Relaxed structures: Pmmm KAuO2(011) on F-43m ZnTe(110)

4 cells of KAuO2(011) on 3 of ZnTe(110), with [100] along [001]; the film is strained by +0.6% and −4.9% in the plane and +2.8% along its normal. The learned potential PET-MAD placed the film on the substrate, for up to three pairs of terminations. DFT then relaxed up to 6 Å on each side of the interface, with the rest of the substrate held and the rest of the film rigid, and the same atoms of each slab alone.

The interface (32 Au, 32 K, 64 O, 27 Te and 27 Zn atoms), relaxed in r2SCAN+rVV10:
182
Lattice="0 6.0853 0 -12.909 0 0 0 0 56" pbc="T T F"
Te -10.761 4.4 6.633
Te -6.458 4.4 6.633
Te -2.155 4.4 6.633
Zn -8.611 5.62 7.361
Zn -4.308 5.62 7.361
Zn -0.005 5.62 7.361
Zn -10.759 3.059 8.894
Zn -6.456 3.059 8.894
Zn -2.153 3.059 8.894
Te -8.609 1.528 8.998
Te -4.306 1.528 8.998
Te -0.003 1.528 8.998
Te -10.757 4.547 11.102
Te -6.454 4.547 11.102
Te -2.151 4.547 11.102
Zn -8.605 6.075 11.145
Zn -4.302 6.075 11.145
Zn 0.001 6.075 11.145
Te -8.606 1.521 13.268
Te -4.303 1.521 13.268
Te 0 1.521 13.268
Zn -10.758 3.043 13.268
Zn -6.455 3.043 13.268
Zn -2.151 3.043 13.268
Zn -8.606 0 15.42
Zn -4.303 0 15.42
Zn 0 0 15.42
Te -10.758 4.564 15.42
Te -6.455 4.564 15.42
Te -2.151 4.564 15.42
Te -8.606 1.521 17.571
Te -4.303 1.521 17.571
Te 0 1.521 17.571
Zn -10.758 3.043 17.571
Zn -6.455 3.043 17.571
Zn -2.151 3.043 17.571
Te -2.098 4.616 19.641
Zn -4.32 6.017 19.637
Te -6.523 4.6 19.667
Zn -12.84 0.051 19.785
Zn -8.676 0.064 19.797
Te -10.758 4.525 19.785
Te -4.302 1.65 21.628
Zn -2.025 3 21.673
Zn -6.557 3.037 21.759
Te -12.877 1.462 22.044
Te -8.656 1.52 22.043
Zn -10.791 3.132 22.058
Zn -4.247 5.666 23.05
Te -2.302 4.308 23.876
Te -6.318 4.485 23.904
Zn -8.474 5.939 24.154
Zn -0.268 5.891 24.193
Te -10.789 4.613 24.256
K -5.25 1.749 25.844
O -7.678 0.275 26.057
O -0.804 0.307 26.189
O -7.389 3.27 26.462
O -0.718 3.353 26.597
K -11.623 1.832 26.939
Au -1.961 1.836 26.929
Au -1.967 4.873 26.973
Au -8.498 1.775 27.143
Au -8.507 4.807 27.111
K -5.323 4.791 27.298
O -3.227 0.327 27.351
K -11.731 4.844 27.447
O -3.082 3.337 27.675
O -9.622 0.241 27.834
O -9.422 3.309 28.074
O -5.773 0.264 29.421
O -12.212 0.3 29.486
O -5.731 3.327 29.488
O -12.17 3.328 29.551
K -3.614 1.783 29.931
K -10.04 1.79 30.215
Au -6.806 1.797 30.219
Au -0.382 1.815 30.23
Au -6.814 4.838 30.241
K -3.607 4.826 30.232
Au -0.38 4.855 30.237
K -10.015 4.843 30.265
O -1.504 0.292 30.917
O -7.892 0.283 30.981
O -7.856 3.309 31.034
O -1.471 3.333 30.969
O -10.559 0.278 32.49
O -4.105 0.278 32.49
O -10.559 3.321 32.49
O -4.105 3.321 32.49
Au -11.617 1.795 33.277
K -8.39 1.798 33.277
Au -5.163 1.795 33.277
K -1.936 1.798 33.277
Au -11.617 4.838 33.277
K -8.39 4.841 33.277
Au -5.163 4.838 33.277
K -1.936 4.841 33.277
O -12.674 0.27 34.065
O -6.22 0.27 34.065
O -12.674 3.312 34.065
O -6.22 3.312 34.065
O -8.825 0.278 35.584
O -2.37 0.278 35.584
O -8.825 3.321 35.584
O -2.37 3.321 35.584
Au -9.883 1.795 36.37
K -6.656 1.798 36.371
Au -3.428 1.795 36.37
K -0.201 1.798 36.371
Au -9.883 4.838 36.37
K -6.656 4.841 36.371
Au -3.428 4.838 36.37
K -0.201 4.841 36.371
O -10.94 0.27 37.158
O -4.485 0.27 37.158
O -10.94 3.312 37.158
O -4.485 3.312 37.158
O -7.09 0.278 38.677
O -0.636 0.278 38.677
O -7.09 3.321 38.677
O -0.636 3.321 38.677
K -11.376 1.798 39.464
Au -8.148 1.795 39.464
K -4.921 1.798 39.464
Au -1.694 1.795 39.464
K -11.376 4.841 39.464
Au -8.148 4.838 39.464
K -4.921 4.841 39.464
Au -1.694 4.838 39.464
O -9.206 0.27 40.252
O -2.751 0.27 40.252
O -9.206 3.312 40.252
O -2.751 3.312 40.252
O -11.81 0.278 41.771
O -5.356 0.278 41.771
O -11.81 3.321 41.771
O -5.356 3.321 41.771
Au -12.868 1.795 42.557
K -9.642 1.798 42.557
Au -6.414 1.795 42.557
K -3.187 1.798 42.557
Au -12.868 4.838 42.557
K -9.642 4.841 42.557
Au -6.414 4.838 42.557
K -3.187 4.841 42.557
O -7.471 0.27 43.345
O -1.017 0.27 43.345
O -7.471 3.312 43.345
O -1.017 3.312 43.345
O -10.111 0.272 44.847
O -3.657 0.272 44.847
O -10.111 3.314 44.847
O -3.657 3.314 44.847
Au -11.197 1.794 45.588
Au -4.743 1.794 45.588
Au -11.197 4.836 45.588
Au -4.743 4.836 45.588
K -7.971 1.793 45.654
K -1.517 1.793 45.654
K -7.971 4.836 45.654
K -1.517 4.836 45.654
O -12.272 0.272 46.345
O -5.818 0.272 46.345
O -12.272 3.315 46.345
O -5.818 3.315 46.345
O -8.299 0.269 48.114
O -1.844 0.269 48.114
O -8.299 3.312 48.114
O -1.844 3.312 48.114
K -12.624 1.79 48.647
K -6.17 1.79 48.647
K -12.624 4.833 48.647
K -6.17 4.833 48.647
Au -9.459 1.79 48.754
Au -3.005 1.79 48.754
Au -9.459 4.833 48.754
Au -3.005 4.833 48.754
O -10.611 0.268 49.366
O -4.156 0.268 49.366
O -10.611 3.311 49.366
O -4.156 3.311 49.366

The strained slab of Pmmm KAuO2(011) alone (32 Au, 32 K and 64 O atoms), relaxed in r2SCAN+rVV10:
128
Lattice="0 6.0853 0 -12.909 0 0 0 0 36" pbc="T T F"
O -7.404 0.277 6.581
O -0.949 0.277 6.581
O -7.404 3.32 6.581
O -0.949 3.319 6.581
Au -8.542 1.798 7.203
Au -2.088 1.798 7.203
K -11.829 4.841 7.247
Au -8.542 4.841 7.203
K -5.373 4.841 7.241
Au -2.087 4.84 7.203
K -11.829 1.798 7.252
K -5.375 1.798 7.257
O -9.704 0.277 7.838
O -3.25 0.276 7.838
O -9.704 3.32 7.838
O -3.25 3.319 7.838
O -12.21 0.28 9.56
O -5.756 0.28 9.56
O -12.21 3.323 9.56
O -5.756 3.323 9.56
K -10.055 1.802 10.258
Au -6.832 1.802 10.316
K -3.6 1.803 10.259
Au -0.377 1.802 10.316
K -10.055 4.845 10.257
Au -6.832 4.845 10.315
K -3.601 4.845 10.257
Au -0.377 4.844 10.316
O -7.91 0.281 11.068
O -1.456 0.281 11.068
O -7.91 3.323 11.068
O -1.456 3.323 11.068
O -10.546 0.282 12.58
O -4.091 0.282 12.58
O -10.546 3.325 12.58
O -4.091 3.325 12.58
Au -11.604 1.8 13.367
K -8.377 1.803 13.367
Au -5.149 1.8 13.367
K -1.922 1.803 13.367
Au -11.604 4.842 13.367
K -8.377 4.845 13.367
Au -5.149 4.842 13.367
K -1.922 4.845 13.367
O -12.661 0.274 14.155
O -6.206 0.274 14.155
O -12.661 3.317 14.155
O -6.206 3.317 14.155
O -8.811 0.282 15.674
O -2.357 0.282 15.674
O -8.811 3.325 15.674
O -2.357 3.325 15.674
Au -9.869 1.8 16.46
K -6.642 1.803 16.461
Au -3.415 1.8 16.46
K -0.188 1.803 16.461
Au -9.869 4.842 16.46
K -6.642 4.845 16.461
Au -3.415 4.842 16.46
K -0.188 4.845 16.461
O -10.926 0.274 17.248
O -4.472 0.274 17.248
O -10.926 3.317 17.248
O -4.472 3.317 17.248
O -7.077 0.282 18.767
O -0.622 0.282 18.767
O -7.077 3.325 18.767
O -0.622 3.325 18.767
K -11.362 1.803 19.554
Au -8.135 1.8 19.554
K -4.908 1.803 19.554
Au -1.68 1.8 19.554
K -11.362 4.845 19.554
Au -8.135 4.842 19.554
K -4.908 4.845 19.554
Au -1.68 4.842 19.554
O -9.192 0.274 20.342
O -2.737 0.274 20.342
O -9.192 3.317 20.342
O -2.737 3.317 20.342
O -11.797 0.282 21.861
O -5.342 0.282 21.861
O -11.797 3.325 21.861
O -5.342 3.325 21.861
Au -12.855 1.8 22.647
K -9.628 1.803 22.648
Au -6.4 1.8 22.647
K -3.173 1.803 22.648
Au -12.855 4.842 22.647
K -9.628 4.845 22.648
Au -6.4 4.842 22.647
K -3.173 4.845 22.648
O -7.457 0.274 23.435
O -1.003 0.274 23.435
O -7.457 3.317 23.435
O -1.003 3.317 23.435
O -10.098 0.276 24.937
O -3.643 0.276 24.937
O -10.098 3.319 24.937
O -3.643 3.319 24.937
Au -11.184 1.798 25.678
K -7.957 1.798 25.744
Au -4.729 1.798 25.678
K -1.503 1.798 25.744
Au -11.184 4.841 25.678
K -7.957 4.84 25.744
Au -4.729 4.841 25.678
K -1.503 4.84 25.744
O -12.259 0.277 26.435
O -5.804 0.277 26.435
O -12.259 3.32 26.435
O -5.804 3.32 26.435
O -8.285 0.273 28.204
O -1.831 0.273 28.204
O -8.285 3.316 28.204
O -1.831 3.316 28.204
K -12.611 1.795 28.737
K -6.156 1.795 28.737
K -12.611 4.838 28.737
K -6.156 4.838 28.737
Au -9.446 1.795 28.844
Au -2.991 1.795 28.844
Au -9.446 4.838 28.844
Au -2.991 4.838 28.844
O -10.597 0.273 29.456
O -4.143 0.273 29.456
O -10.597 3.316 29.456
O -4.143 3.316 29.456
